Relaxed structures: C2/m Ga2O3(100) on I41/amd LuPO4(110)

3 cells of Ga2O3(100) on 2 of LuPO4(110), with [001] along [001]; the film is strained by +4.0% and +1.8% in the plane and −3.1% along its normal. The learned potential PET-MAD placed the film on the substrate, for up to three pairs of terminations. DFT then relaxed up to 6 Å on each side of the interface, with the rest of the substrate held and the rest of the film rigid, and the same atoms of each slab alone.

The interface (48 Ga, 16 Lu, 136 O and 16 P atoms), relaxed in r2SCAN+rVV10:
216
Lattice="3.1275 5.0178 0 -8.0506 5.0178 0 0 0 56" pbc="T T F"
O -1.198 1.197 7.274
O -1.256 3.81 7.265
O -3.66 6.215 7.274
O -3.717 8.828 7.265
P -1.231 2.506 8.062
P -3.692 7.524 8.062
Lu -5.259 5.015 8.28
Lu 0.33 5.015 8.28
O -2.505 2.234 8.96
O 0.037 2.784 8.968
O -4.966 7.252 8.96
O -2.425 7.802 8.968
O -3.708 4.673 9.776
O 1.882 4.673 9.776
O -6.812 5.364 9.77
O -1.223 5.364 9.77
P -0.001 0 10.609
Lu -4.025 2.51 10.568
Lu 1.564 2.51 10.568
P -2.463 5.018 10.609
O -0.203 1.262 11.454
O -2.256 3.755 11.451
O -2.665 6.279 11.454
O -4.717 8.772 11.451
O -5.043 3.757 12.157
O 0.546 3.757 12.157
O -5.469 6.277 12.155
O 0.12 6.277 12.155
Lu -1.231 2.509 13.006
P -5.256 5.018 13.006
P 0.333 5.018 13.006
Lu -3.692 7.527 13.006
O -6.483 4.648 13.851
O -0.894 4.648 13.851
O -4.029 5.388 13.851
O 1.56 5.388 13.851
O 0.337 2.139 14.532
O -2.799 2.879 14.532
O -2.124 7.157 14.532
O -5.26 7.896 14.532
Lu 0 0 15.378
P -4.025 2.509 15.378
P 1.564 2.509 15.378
Lu -2.462 5.018 15.378
O -4.234 3.773 16.223
O 1.355 3.773 16.223
O -6.279 6.263 16.223
O -0.689 6.263 16.223
O -1.022 1.245 16.904
O -1.439 3.773 16.904
O -3.484 6.263 16.904
O -3.901 8.791 16.904
P -1.231 2.509 17.749
Lu -5.256 5.018 17.749
Lu 0.333 5.018 17.749
P -3.692 7.527 17.749
O -2.458 2.139 18.595
O -0.004 2.879 18.595
O -4.919 7.157 18.595
O -2.466 7.896 18.595
O -3.688 4.648 19.275
O 1.901 4.648 19.275
O -6.824 5.388 19.275
O -1.235 5.388 19.275
P 0 0 20.121
Lu -4.025 2.509 20.121
Lu 1.564 2.509 20.121
P -2.462 5.018 20.121
O -0.203 1.265 20.975
O -2.257 3.752 20.973
O -2.669 6.29 20.956
O -4.715 8.762 20.953
O -5.04 3.75 21.638
O -5.457 6.285 21.634
O 0.545 3.752 21.699
O 0.112 6.284 21.692
Lu -1.231 2.505 22.528
P -5.252 5.018 22.478
Lu -3.691 7.534 22.463
P 0.326 5.02 22.557
O -6.482 4.647 23.313
O -4.019 5.388 23.319
O -0.924 4.638 23.386
O 1.564 5.407 23.392
O -2.198 7.112 24.019
O -5.201 7.982 23.97
O 0.32 2.213 24.113
O -2.787 2.789 24.112
Lu -2.604 4.978 24.897
Lu -7.917 5.073 24.91
P -0.972 7.483 24.89
P -6.397 7.558 24.862
O -4.291 3.764 25.646
O -6.124 6.247 25.56
O 1.519 3.828 25.71
O -0.883 6.179 25.728
O -7.679 4.864 27.149
O -3.161 5.428 27.262
O -0.389 4.002 27.57
O 1.05 6.188 27.596
Ga 1.674 4.265 27.668
Ga -0.845 5.89 27.722
O -5.539 7.43 27.797
O -1.861 7.582 27.808
Ga -3.7 7.14 27.916
Ga -6.631 5.959 28.243
Ga -4.05 4.086 28.286
Ga -1.232 2.594 28.432
O -2.652 3.403 29.328
O -5.329 5.037 29.258
O 0.15 1.756 29.352
O 1.691 4.239 29.584
O -1.037 5.798 29.623
O -3.702 7.457 29.733
Ga 0.349 5.034 30.566
Ga -2.297 6.686 30.636
Ga -5.068 8.372 30.558
Ga -5.352 4.939 31.238
O -1.924 1.449 31.334
Ga 0.042 1.583 31.259
Ga -2.65 3.289 31.259
O -7.303 4.759 31.346
O -4.604 3.119 31.369
O -0.545 3.641 31.427
O -3.234 5.293 31.44
O -5.934 6.97 31.43
O 0.153 1.768 33.215
O -2.531 3.441 33.215
O -5.214 5.113 33.215
O 1.53 4.012 33.311
O -1.154 5.685 33.311
O -3.837 7.358 33.311
Ga -0.446 3.835 33.369
Ga -3.13 5.508 33.369
Ga -5.813 7.18 33.369
Ga 2.411 5.407 34.143
Ga -0.272 7.079 34.143
Ga -2.956 8.752 34.143
O -2.03 1.27 35.123
O -4.714 2.942 35.123
O -7.397 4.615 35.123
O -0.516 3.705 35.274
O -3.2 5.378 35.274
O -5.883 7.051 35.274
Ga 0.853 2.913 36.253
Ga -1.831 4.586 36.253
Ga -4.514 6.258 36.253
Ga 1.026 6.158 37.028
Ga -1.658 7.831 37.028
Ga -4.341 9.504 37.028
O 1.733 4.307 37.085
O -0.951 5.98 37.085
O -3.634 7.653 37.085
O -0.015 1.535 37.183
O -2.699 3.208 37.183
O -5.382 4.88 37.183
O -1.974 1.345 38.974
O -4.658 3.018 38.974
O -7.341 4.69 38.974
Ga 0.111 1.739 39.128
Ga -2.573 3.412 39.128
O -0.597 3.589 39.07
Ga -5.256 5.084 39.128
O -3.281 5.262 39.07
O -5.964 6.934 39.07
Ga 0.284 4.984 39.902
Ga -2.399 6.656 39.902
Ga -5.083 8.329 39.902
O 1.654 4.191 40.882
O -1.03 5.864 40.882
O -3.713 7.537 40.882
O 0.04 1.61 41.033
O -2.643 3.282 41.033
O -5.327 4.955 41.033
Ga -1.274 2.49 42.012
Ga -3.957 4.162 42.012
Ga -6.641 5.835 42.012
O -0.394 3.884 42.844
Ga 1.582 4.062 42.787
O -3.078 5.557 42.844
Ga -1.101 5.735 42.787
O -5.761 7.229 42.844
Ga -3.785 7.408 42.787
O 0.986 6.13 42.942
O -1.698 7.802 42.942
O -4.381 9.475 42.942
O 1.693 4.261 44.721
O -0.99 5.934 44.721
O -3.674 7.606 44.721
O -0.062 1.448 44.802
O -2.745 3.12 44.802
O -5.429 4.793 44.802
Ga -2.024 1.286 44.914
Ga -4.708 2.959 44.914
Ga -7.391 4.631 44.914
Ga 0.816 2.859 45.573
Ga -1.868 4.532 45.573
Ga -4.552 6.205 45.573
O -0.509 3.723 46.522
O -3.193 5.395 46.522
O -5.876 7.068 46.522
O 1.031 6.194 46.843
O -1.653 7.866 46.843
O -4.336 9.539 46.843
Ga 2.381 5.371 47.845
Ga -0.302 7.043 47.845
Ga -2.986 8.716 47.845
Ga -0.521 3.705 48.398
Ga -3.205 5.378 48.398
Ga -5.888 7.05 48.398
O 0.155 1.802 48.636
O -2.529 3.475 48.636
O -5.212 5.148 48.636
O 1.482 3.929 48.654
O -1.202 5.601 48.654
O -3.885 7.274 48.654

The strained slab of C2/m Ga2O3(100) alone (48 Ga and 72 O atoms), relaxed in r2SCAN+rVV10:
120
Lattice="3.1275 5.0178 0 -8.0506 5.0178 0 0 0 34.56" pbc="T T F"
O -0.337 3.974 6.718
O -3.021 5.645 6.716
O 0.99 6.103 6.736
O -5.704 7.318 6.717
O -1.693 7.776 6.734
O -4.377 9.448 6.735
Ga 1.667 4.199 6.965
Ga -1.017 5.872 6.965
Ga -3.7 7.544 6.965
Ga -1.236 2.533 7.524
Ga -3.919 4.205 7.524
Ga -6.603 5.878 7.524
O 0.113 1.708 8.525
O -2.57 3.38 8.525
O -5.254 5.053 8.525
O 1.657 4.183 8.838
O -1.026 5.855 8.838
O -3.71 7.528 8.838
Ga 0.332 5.045 9.788
Ga -2.352 6.718 9.788
Ga -5.035 8.39 9.788
Ga 0.045 1.599 10.454
Ga -2.638 3.271 10.454
Ga -5.322 4.944 10.454
O -1.917 1.437 10.559
O -4.601 3.11 10.558
O -0.548 3.639 10.634
O -7.285 4.782 10.559
O -3.231 5.312 10.634
O -5.915 6.985 10.634
O 0.162 1.775 12.416
O -2.521 3.448 12.416
O -5.205 5.121 12.416
O 1.539 4.02 12.513
O -1.144 5.692 12.513
O -3.828 7.365 12.513
Ga -0.437 3.842 12.57
Ga -3.12 5.515 12.57
Ga -5.804 7.187 12.57
Ga 2.421 5.414 13.345
Ga -0.263 7.087 13.345
Ga -2.946 8.759 13.345
O -2.021 1.277 14.324
O -4.705 2.949 14.324
O -7.388 4.622 14.324
O -0.507 3.713 14.476
O -3.191 5.386 14.476
O -5.874 7.058 14.476
Ga 0.862 2.92 15.454
Ga -1.821 4.593 15.454
Ga -4.505 6.266 15.454
Ga 1.035 6.166 16.23
Ga -1.649 7.838 16.23
Ga -4.332 9.511 16.23
O 1.742 4.315 16.287
O -0.941 5.987 16.287
O -3.625 7.66 16.287
O -0.006 1.542 16.385
O -2.689 3.215 16.385
O -5.373 4.888 16.385
O -1.965 1.352 18.175
O -4.648 3.025 18.175
O -7.332 4.697 18.175
Ga 0.12 1.746 18.329
Ga -2.563 3.419 18.329
O -0.588 3.596 18.272
Ga -5.247 5.092 18.329
O -3.271 5.269 18.272
O -5.955 6.942 18.272
Ga 0.294 4.991 19.103
Ga -2.39 6.663 19.103
Ga -5.073 8.336 19.103
O 1.663 4.199 20.083
O -1.02 5.872 20.083
O -3.704 7.544 20.083
O 0.05 1.617 20.235
O -2.634 3.29 20.235
O -5.317 4.962 20.235
Ga -1.264 2.497 21.213
Ga -3.948 4.17 21.213
Ga -6.632 5.842 21.213
O -0.385 3.892 22.046
Ga 1.592 4.07 21.989
O -3.068 5.564 22.046
Ga -1.092 5.742 21.989
O -5.752 7.237 22.046
Ga -3.775 7.415 21.989
O 0.995 6.137 22.143
O -1.688 7.81 22.143
O -4.372 9.482 22.143
O 1.703 4.269 23.923
O -0.981 5.941 23.923
O -3.664 7.614 23.923
O -0.052 1.455 24.004
O -2.736 3.128 24.004
O -5.419 4.8 24.004
Ga -2.015 1.293 24.116
Ga -4.699 2.966 24.116
Ga -7.382 4.638 24.116
Ga 0.825 2.866 24.775
Ga -1.859 4.539 24.775
Ga -4.542 6.212 24.775
O -0.5 3.73 25.724
O -3.183 5.403 25.724
O -5.867 7.075 25.724
O 1.04 6.201 26.044
O -1.643 7.874 26.044
O -4.327 9.546 26.044
Ga 2.39 5.378 27.047
Ga -0.293 7.051 27.047
Ga -2.977 8.723 27.047
Ga -0.512 3.712 27.599
Ga -3.195 5.385 27.599
Ga -5.879 7.058 27.599
O 0.164 1.81 27.837
O -2.519 3.482 27.837
O -5.203 5.155 27.837
O 1.491 3.936 27.856
O -1.192 5.609 27.856
O -3.876 7.281 27.856
